Relaxed structures from a DFT study of AlMe2(OiPr) adsorbed on bare C54-TiSi2(001)

They can include metastable forms and reference structures, such as a clean host or a free molecule. Learned potentials proposed many of the starting structures, and made any amorphous part.

A slab (64 Si and 32 Ti atoms), relaxed in optB88-vdW with the first 48 atoms held:
96
Lattice="12.6778 0 0 -1.7814 12.6219 0 0 0 30.312" pbc="T T F"
Si 5.014 0.257 5.052
Ti 2.265 0.789 5.052
Si 12.195 1.321 5.052
Si 9.545 1.835 5.052
Ti 6.797 2.366 5.052
Si 4.05 2.899 5.052
Si 1.398 3.412 5.052
Ti 11.329 3.945 5.052
Si 8.581 4.476 5.052
Si 5.93 4.99 5.052
Ti 3.183 5.522 5.052
Si 0.434 6.054 5.052
Si 10.462 6.568 5.052
Ti 7.714 7.1 5.052
Si 4.966 7.632 5.052
Si 2.316 8.146 5.052
Ti -0.433 8.677 5.052
Si 9.498 9.21 5.052
Si 6.847 9.723 5.052
Ti 4.099 10.256 5.052
Si 1.351 10.787 5.052
Si -1.299 11.3 5.052
Ti 8.631 11.833 5.052
Si 5.883 12.365 5.052
Ti 0 0 7.201
Si 9.93 0.532 7.201
Si 7.279 1.046 7.201
Ti 4.532 1.578 7.201
Si 1.783 2.11 7.201
Si 11.811 2.623 7.201
Ti 9.063 3.156 7.201
Si 6.315 3.688 7.201
Si 3.665 4.201 7.201
Ti 0.916 4.733 7.201
Si 10.847 5.265 7.201
Si 8.196 5.779 7.201
Ti 5.448 6.311 7.201
Si 2.701 6.843 7.201
Si 0.049 7.357 7.201
Ti 9.98 7.889 7.201
Si 7.231 8.421 7.201
Si 4.581 8.934 7.201
Ti 1.834 9.466 7.201
Si -0.914 9.999 7.201
Si 9.113 10.512 7.201
Ti 6.364 11.045 7.201
Si 3.617 11.576 7.201
Si 0.966 12.089 7.201
Si 0.926 1.051 9.33
Si 8.242 2.046 9.335
Si 5.352 2.67 9.328
Ti 2.715 3.155 9.339
Si -0.041 3.716 9.342
Si 4.513 5.289 9.34
Si 6.395 7.327 9.346
Ti 8.19 9.46 9.316
Si 5.425 10.021 9.345
Si 9.991 11.558 9.349
Si 3.605 0.596 9.444
Ti 10.866 1.576 9.446
Si 9.96 4.216 9.4
Ti 7.271 4.725 9.406
Si 1.848 5.715 9.355
Ti 11.78 6.308 9.368
Si 9.051 6.879 9.375
Ti 3.638 7.9 9.403
Si 0.935 8.378 9.354
Si 10.94 8.904 9.362
Si 2.774 10.53 9.379
Ti 0.051 11.022 9.437
Si 7.325 12.012 9.382
Ti 6.343 0.011 9.472
Si 6.857 2.534 11.232
Ti 0.29 2.343 11.43
Ti 1.472 6.99 11.445
Ti 5.937 8.648 11.444
Si 11.454 0.068 11.495
Ti 8.706 0.714 11.507
Si 10.066 3.072 11.538
Ti 4.799 3.996 11.481
Si -0.418 4.891 11.478
Ti 9.576 5.646 11.512
Si 6.777 6.138 11.48
Si 4.248 6.519 11.479
Si 11.3 7.666 11.529
Si 8.632 8.276 11.538
Si 0.565 9.429 11.529
Si 3.153 9.365 11.527
Ti 10.534 10.24 11.467
Ti 2.168 11.821 11.506
Si -0.465 12.592 11.478
Si 2.078 4.269 11.586
Si 7.843 10.67 11.577
Si 5.33 11.118 11.559
Si 3.05 1.973 11.674
Si 6.087 0.48 12.246
